Relaxed surfaces of Si15O8N14 (Pc)

Miller indices refer to the conventional cell with roughly a = 32.9 Å, b = 5.5 Å, c = 4.9 Å, beta = 94.1°. A slab's termination, or an adsorbate's site, needn't be the most stable one. Unless it was free, the lattice is the bulk crystal's, which may come from another functional.

A (100) slab (28 N, 16 O and 30 Si atoms), relaxed in r2SCAN with the first 54 atoms held:
74
Lattice="4.8589 0 0 0 5.4753 0 0 0 44.4806" pbc="T T F"
Si 0.977 0.836 11.348
Si 3.406 4.639 11.348
N 4.158 0.679 11.707
N 1.729 4.796 11.707
N 1.733 2.055 12.3
N 4.162 3.42 12.3
Si 3.408 1.908 12.659
Si 0.979 3.567 12.659
O 3.668 1.583 14.229
O 1.239 3.892 14.229
Si 3.442 1.913 15.803
Si 1.012 3.562 15.803
N 1.772 2.061 16.194
N 4.202 3.414 16.194
N 4.206 0.681 16.718
N 1.777 4.794 16.718
Si 1.013 0.811 17.111
Si 3.443 4.664 17.111
O 1.219 1.013 18.703
O 3.648 4.462 18.703
Si 1.582 1.868 20.01
O 3.156 2.231 20.002
O 0.726 3.244 20.002
Si 4.011 3.607 20.01
O 1.218 1.036 21.337
O 3.647 4.439 21.337
Si 1.453 0.812 22.925
Si 3.882 4.663 22.925
N 3.12 0.681 23.313
N 0.69 4.794 23.313
N 0.694 2.059 23.846
N 3.123 3.416 23.846
Si 3.882 1.913 24.233
Si 1.453 3.562 24.233
O 3.649 1.587 25.807
O 1.22 3.889 25.807
Si 3.902 1.911 27.378
Si 1.472 3.564 27.378
N 0.717 2.055 27.745
N 3.147 3.42 27.745
N 3.148 0.681 28.321
N 0.719 4.794 28.321
Si 1.473 0.829 28.688
Si 3.903 4.646 28.688
O 1.225 1.176 30.256
O 3.654 4.299 30.256
Si 1.486 0.833 31.822
Si 3.915 4.643 31.822
N 3.163 0.681 32.178
N 0.733 4.794 32.178
N 0.736 2.059 32.778
N 3.166 3.416 32.778
Si 3.917 1.9 33.134
Si 1.487 3.576 33.134
Si 3.447 1.901 6.834
Si 1.017 3.574 6.834
N 1.773 2.058 7.273
N 4.203 3.418 7.273
N 4.189 0.677 7.835
N 1.76 4.798 7.835
Si 1.006 0.832 8.206
Si 3.435 4.643 8.206
O 1.229 1.174 9.778
O 3.658 4.301 9.778
O 3.662 1.558 34.703
O 1.232 3.917 34.703
Si 3.886 1.904 36.274
Si 1.457 3.571 36.274
N 0.703 2.061 36.643
N 3.133 3.415 36.643
N 3.12 0.68 37.209
N 0.69 4.795 37.209
Si 1.446 0.838 37.646
Si 3.875 4.638 37.646

A (010) slab (56 N, 32 O and 60 Si atoms), relaxed in r2SCAN:
148
Lattice="4.8589 0 0 2.0387 32.9605 0 0 0 23.3669" pbc="T T F"
O 1.293 1.334 6.829
N 4.074 3.213 6.856
N 4.115 8.287 6.866
N 4.046 11.949 6.907
N 5.237 20.867 6.869
O 3.148 22.747 6.881
N 5.243 24.65 6.859
N 5.287 29.719 6.857
O 1.355 10.2 6.968
N 5.258 15.641 7.044
O 3.242 31.645 6.954
Si 0.709 2.78 7.224
Si 3.74 21.281 7.244
Si 3.754 24.208 7.237
Si 0.742 8.725 7.261
Si 5.562 11.641 7.319
Si 3.803 30.163 7.253
Si 3.753 15.22 7.479
O 5.85 18.323 7.727
Si 1.53 0.044 7.786
O 3.449 5.748 7.771
O 5.916 27.184 7.767
Si 3.361 4.146 8.043
Si 3.389 7.349 8.045
Si 3.336 12.962 8.027
Si 5.948 19.918 8.046
Si 5.969 25.581 8.043
Si 6.004 28.783 8.041
Si 1.12 16.743 8.092
N 1.687 3.691 8.264
N 1.718 7.799 8.276
N 1.646 12.638 8.318
N 2.797 16.346 8.349
N 2.769 20.355 8.275
N 2.781 25.123 8.268
N 2.817 29.241 8.271
O 5.085 32.937 8.306
O 0.611 0.172 9.111
N 4.097 3.838 9.625
N 4.121 7.647 9.627
N 4.061 12.755 9.632
N 5.219 20.221 9.632
N 5.234 25.295 9.624
N 5.269 29.092 9.627
Si 3.948 0.023 9.652
N 5.257 16.531 9.692
Si 0.918 4.171 9.762
Si 0.939 7.312 9.768
Si 3.568 16.791 9.847
Si 3.538 19.899 9.788
Si 3.556 25.619 9.761
Si 3.59 28.76 9.767
Si 0.89 13.163 9.866
O 1.233 5.741 10.021
O 3.263 27.193 10.019
O 3.216 18.347 10.138
O 3.612 10.179 10.474
O 5.71 22.77 10.486
O 5.8 31.641 10.514
O 3.574 1.295 10.559
Si 3.372 8.602 10.842
Si 3.333 11.744 10.836
Si 1.149 15.42 10.776
Si 5.963 21.197 10.842
Si 5.976 24.34 10.845
Si 6.021 30.054 10.842
Si 3.352 2.884 10.85
N 1.673 3.242 11.002
N 1.692 8.249 11.005
N 1.654 12.087 11.012
N 2.848 15.734 11.032
N 2.787 20.862 11.001
N 2.798 24.694 11.002
N 2.843 29.705 11.005
N 5.277 15.734 12.335
N 4.103 3.242 12.365
N 4.121 8.249 12.362
N 4.084 12.087 12.355
N 5.216 20.862 12.366
N 5.228 24.694 12.365
N 5.273 29.705 12.362
Si 0.923 2.884 12.517
Si 0.943 8.602 12.525
Si 0.903 11.744 12.531
Si 3.533 21.197 12.525
Si 3.547 24.34 12.522
Si 3.592 30.054 12.525
Si 3.579 15.42 12.591
O 1.144 1.295 12.808
O 1.183 10.179 12.893
O 3.28 22.77 12.881
O 3.37 31.641 12.853
O 5.645 18.347 13.228
O 3.663 5.741 13.346
O 5.692 27.193 13.348
Si 3.319 13.163 13.501
Si 1.139 16.791 13.52
Si 3.347 4.171 13.605
Si 3.368 7.312 13.599
Si 5.967 19.899 13.579
Si 5.986 25.619 13.606
Si 6.019 28.76 13.6
Si 1.518 0.023 13.714
N 1.668 3.838 13.742
N 1.692 7.647 13.74
N 1.632 12.755 13.735
N 2.827 16.531 13.674
N 2.79 20.221 13.735
N 2.805 25.295 13.743
N 2.84 29.092 13.74
O 3.04 0.172 14.255
N 4.075 12.638 15.049
N 5.226 16.346 15.018
N 4.116 3.691 15.103
N 4.147 7.799 15.091
N 5.199 20.355 15.092
N 5.21 25.123 15.099
N 5.246 29.241 15.096
O 2.656 32.937 15.061
Si 0.931 4.146 15.324
Si 0.959 7.349 15.322
Si 0.906 12.962 15.34
Si 3.55 16.743 15.275
Si 3.519 19.918 15.321
Si 3.539 25.581 15.324
Si 3.574 28.783 15.326
Si 3.959 0.044 15.581
O 1.019 5.748 15.596
O 3.421 18.323 15.64
O 3.487 27.184 15.6
Si 1.324 15.22 15.888
Si 3.133 11.641 16.048
Si 3.139 2.78 16.143
Si 3.171 8.725 16.106
Si 6.169 21.281 16.123
Si 6.183 24.208 16.13
Si 6.232 30.163 16.114
N 2.828 15.641 16.323
O 3.784 10.2 16.399
O 5.672 31.645 16.413
O 3.722 1.334 16.538
N 1.645 3.213 16.511
N 1.685 8.287 16.501
N 1.617 11.949 16.46
N 2.808 20.867 16.498
O 5.577 22.747 16.486
N 2.814 24.65 16.508
N 2.858 29.719 16.51

A (210) slab (56 N, 32 O and 60 Si atoms), relaxed in r2SCAN with the first 66 atoms held:
148
Lattice="4.8589 0 0 2.0387 34.732 0 0 0 25.4368" pbc="T T F"
Si 5.954 21.536 10.609
O 1.224 10.091 10.809
N 1.658 12.796 10.819
Si 5.921 29.604 10.823
N 2.732 30.017 10.839
O 2.765 34.04 10.751
N 4.158 8.096 10.898
Si 0.977 8.487 10.934
N 5.243 16.632 10.93
O 3.276 18.597 10.872
N 2.772 21.247 10.865
N 5.187 25.337 10.942
Si 3.566 17.006 11.018
O 5.688 28.007 11.009
Si 6.05 34.146 11.099
Si 3.443 2.498 11.188
N 1.777 2.912 11.187
Si 3.512 25.035 11.198
O 3.648 0.924 11.497
Si 5.941 26.619 11.812
O 3.264 23.656 12.021
N 4.088 13.208 12.056
N 2.756 26.316 12.065
N 5.162 30.445 12.127
Si 0.921 13.63 12.181
N 5.201 21.676 12.158
Si 3.524 22.061 12.19
O 5.686 33.15 12.306
Si 3.408 7.581 12.365
N 1.733 7.968 12.391
Si 1.15 16.011 12.37
Si 3.491 30.124 12.387
N 4.206 3.342 12.48
N 2.843 16.434 12.495
O 3.668 5.989 12.551
Si 1.013 3.01 12.727
Si 5.921 31.713 13.019
O 3.259 28.733 13.193
N 2.729 31.386 13.266
O 1.219 1.563 13.421
Si 3.442 4.599 13.36
N 5.185 26.746 13.359
Si 3.511 27.14 13.381
Si 3.364 12.637 13.533
N 1.772 4.274 13.624
N 1.688 13.011 13.62
Si 5.956 21.153 13.616
N 4.162 8.398 13.686
O 3.653 11.045 13.683
N 5.272 16.845 13.732
O 5.706 19.55 13.738
N 2.775 21.541 13.655
Si 0.979 8.104 13.939
Si 3.58 16.581 14.085
O 3.256 33.803 14.273
Si 3.406 9.686 14.542
Si 1.582 0.592 14.644
Si 1.136 18.187 14.574
N 5.158 31.815 14.559
Si 3.491 32.225 14.561
O 1.239 6.717 14.742
N 1.729 9.394 14.805
Si 5.941 26.239 14.82
N 2.758 26.633 14.845
N 4.117 13.429 14.879
N 2.813 17.94 14.868
N 4.025 11.429 6.845
N 1.688 6.141 7.192
N 4.152 1.484 7.277
O 3.723 4.189 7.345
Si 5.458 12.022 7.251
Si 3.179 5.675 7.544
Si 1.292 14.219 7.476
N 2.883 14.423 7.451
Si 0.773 1.261 7.849
Si 3.461 2.742 8.113
O 3.335 34.513 8.148
Si 3.344 10.909 8.287
N 1.765 2.511 8.437
N 1.657 11.334 8.413
N 2.79 19.748 8.442
N 4.137 6.665 8.501
O 3.578 9.323 8.516
N 5.244 15.174 8.541
O 5.592 17.818 8.511
Si 0.973 6.381 8.675
Si 1.29 19.297 8.759
Si 3.561 14.843 8.919
O 3.227 32.053 9.031
Si 3.371 7.967 9.361
Si 1.13 16.477 9.39
N 5.233 30.126 9.376
Si 3.623 33.575 9.435
O 1.175 5.012 9.601
N 1.701 7.662 9.609
Si 3.745 30.649 9.625
N 4.193 2.946 9.706
Si 0.994 3.422 9.742
N 4.096 11.704 9.689
N 2.799 16.239 9.666
N 2.808 24.842 9.682
N 5.189 20.244 9.752
O 5.595 22.899 9.759
O 5.187 33.692 9.802
Si 3.491 19.951 9.94
Si 0.91 11.451 10.003
Si 6.168 24.381 9.976
Si 3.358 13.07 10.481
N 4.216 4.666 14.926
N 5.204 21.971 14.948
O 5.739 24.63 14.922
Si 1.044 5.119 15.005
O 3.123 0.826 15.078
Si 0.961 13.236 15.215
Si 3.527 21.712 15.199
Si 3.138 14.738 15.39
Si 0.744 10.354 15.77
Si 3.795 18.888 15.828
Si 5.92 23.284 15.864
O 0.695 0.994 15.957
O 1.285 11.835 16.031
N 1.645 14.555 15.979
Si 5.929 31.307 16.012
N 2.737 31.761 16.042
N 4.104 9.887 16.056
N 5.284 18.379 16.091
O 3.206 20.353 16.077
N 2.757 22.994 16.055
Si 3.224 4.07 16.165
N 5.188 27.05 16.159
O 5.711 29.717 16.16
Si 4.018 1.211 16.377
N 1.738 4.596 16.433
Si 3.505 26.8 16.391
O 3.771 2.732 16.866
Si 3.711 23.965 17.031
Si 5.912 28.351 17.088
O 3.131 25.437 17.25
N 2.753 28.092 17.253
N 5.156 32.22 17.317
N 5.211 23.514 17.352
O 3.587 0.224 17.601
Si 3.459 31.991 17.636
Si 6.143 33.472 17.914
Si 3.717 29.069 18.221
O 3.185 30.554 18.423
N 2.768 33.244 18.475
N 5.2 28.578 18.572

A (110) slab (56 N, 32 O and 60 Si atoms), relaxed in r2SCAN with the first 53 atoms held:
148
Lattice="4.8589 0 0 2.0387 33.4122 0 0 0 24.4234" pbc="T T F"
N 1.729 8.082 10.17
N 5.272 15.609 10.269
Si 6.05 33.109 10.358
Si 3.58 15.294 10.576
O 5.706 18.28 10.695
Si 5.956 19.883 10.823
N 5.162 29.293 10.798
Si 3.443 2.73 10.925
N 4.117 12.057 10.87
N 2.775 20.26 10.923
O 3.648 1.127 10.986
N 1.777 3.139 10.989
Si 3.491 28.936 11.005
Si 0.935 11.766 11.122
Si 1.136 16.804 11.308
N 5.185 25.448 11.44
O 5.686 31.937 11.396
N 4.158 8.305 11.509
Si 3.511 25.834 11.522
Si 0.977 8.685 11.606
N 2.813 16.514 11.56
O 3.259 27.437 11.585
O 1.224 10.289 11.732
Si 3.351 13.276 11.855
Si 5.921 30.407 11.877
N 2.729 30.045 12.069
N 1.658 12.96 12.162
N 4.206 3.362 12.333
N 5.204 20.482 12.261
Si 1.013 2.996 12.525
Si 3.526 20.158 12.477
O 5.693 23.115 12.719
O 3.668 5.966 12.814
Si 5.941 24.719 12.804
Si 3.408 7.568 12.878
N 5.243 16.731 12.869
N 2.758 25.105 12.89
O 1.219 1.459 12.986
N 1.733 7.946 12.964
Si 3.566 17.087 13.014
O 3.276 18.682 13.117
Si 5.954 21.626 13.314
Si 3.442 4.467 13.398
N 4.088 13.174 13.448
N 5.158 30.269 13.414
O 3.256 32.277 13.439
N 2.772 21.3 13.522
Si 3.491 30.673 13.479
N 1.772 4.105 13.608
Si 0.921 13.572 13.637
Si 1.582 0.309 14.043
Si 1.15 15.895 14.194
N 5.187 25.328 14.234
N 5.188 19.513 6.849
N 4.167 2.343 6.911
O 3.057 17.728 7.258
Si 3.681 19.223 7.3
O 5.619 22.172 7.304
O 1.367 0.544 7.398
Si 0.801 2.042 7.406
O 3.745 5.005 7.402
N 1.71 6.958 7.545
N 5.275 16.024 7.46
N 2.795 24.113 7.466
Si 6.158 23.609 7.74
Si 3.202 6.446 7.824
Si 3.756 16.376 7.82
Si 3.475 3.457 7.933
Si 5.888 20.632 7.862
O 3.234 31.385 7.898
N 5.205 29.413 7.958
N 4.101 12.407 8.112
N 2.729 20.343 8.139
N 1.777 3.178 8.209
Si 3.733 29.919 8.327
Si 5.602 12.876 8.507
Si 3.636 32.826 8.536
Si 1.134 15.183 8.711
N 5.2 24.446 8.836
N 4.16 7.287 8.914
Si 0.994 6.967 9.046
N 2.82 15.557 8.972
Si 3.506 24.118 8.969
O 5.17 32.848 9.009
O 3.617 9.918 9.312
O 5.733 27.086 9.32
Si 5.902 28.705 9.296
Si 3.395 11.533 9.363
N 2.727 29.135 9.445
N 4.198 3.409 9.537
N 5.195 20.622 9.469
Si 0.999 3.874 9.64
N 1.71 11.926 9.565
Si 3.525 21.032 9.572
O 1.181 5.466 9.745
O 3.308 22.621 9.676
Si 5.966 25.597 9.898
O 2.732 33.104 9.856
Si 3.39 8.45 9.958
N 2.774 25.234 10.087
N 4.148 8.137 14.322
N 2.842 16.304 14.368
Si 3.529 24.958 14.435
O 3.124 0.471 14.51
Si 0.958 7.793 14.51
O 3.605 10.734 14.619
O 5.748 27.936 14.661
Si 3.358 12.315 14.77
Si 5.935 29.53 14.765
N 1.681 12.674 14.903
N 5.173 21.433 14.877
N 2.737 29.989 14.869
N 4.209 4.261 14.957
Si 3.484 21.856 15.028
O 3.306 23.473 15.034
Si 1.036 4.687 15.108
O 1.207 6.305 15.097
O 0.697 0.498 15.404
Si 3.415 9.281 15.408
Si 5.927 26.436 15.36
N 2.759 26.102 15.495
N 1.721 8.952 15.569
N 5.256 16.674 15.62
Si 4.02 0.632 15.854
Si 3.575 16.388 15.977
Si 1.28 20.673 16.038
Si 3.218 3.477 16.087
N 4.149 12.973 16.209
N 5.158 30.216 16.2
N 1.732 3.953 16.436
N 2.782 21.118 16.353
Si 0.99 12.734 16.51
Si 1.34 17.806 16.46
Si 3.462 29.935 16.477
O 3.771 2.055 16.584
O 5.521 19.271 16.575
Si 3.72 26.944 16.583
Si 0.77 9.805 16.66
N 4.119 9.333 16.912
Si 3.212 14.252 16.884
N 2.853 17.56 16.919
N 5.212 26.433 16.862
O 5.637 32.87 16.902
O 3.181 28.384 16.998
Si 6.15 31.353 16.986
O 1.317 11.232 17.139
N 1.689 13.983 17.38
N 2.77 31.032 17.513
